Relaxed structures: Bi2Se3 on HfSSe

In the stack, the two sheets are strained by up to about 3% to share a cell.

The stack (Bi6Hf4S4Se13), relaxed in r2SCAN+rVV10:
27
Lattice="7.2677 0 0 -3.6338 6.294 0 0 0 27.4062" pbc="T T F"
S 0.001 2.099 6.969
S 3.635 2.097 6.975
S -1.816 5.244 6.973
S 1.814 5.247 6.972
Hf -0.001 0.001 8.388
Hf 3.632 -0.001 8.389
Hf -1.813 3.146 8.387
Hf 1.816 3.149 8.387
Se 5.447 1.043 10.02
Se 1.81 1.056 10.016
Se 0.002 4.198 10.028
Se 3.643 4.194 10.005
Se 2.743 0.159 13.443
Se -0.895 2.277 13.438
Se 2.714 4.366 13.455
Bi 0.31 0.173 14.976
Bi 3.946 2.264 14.977
Bi 0.308 4.365 14.979
Se 5.158 0.175 16.906
Se 1.525 2.263 16.903
Se -2.119 4.366 16.906
Bi 2.733 0.171 18.831
Bi -0.903 2.268 18.831
Bi 2.734 4.366 18.831
Se 0.31 0.17 20.359
Se 3.944 2.268 20.362
Se 0.309 4.366 20.359
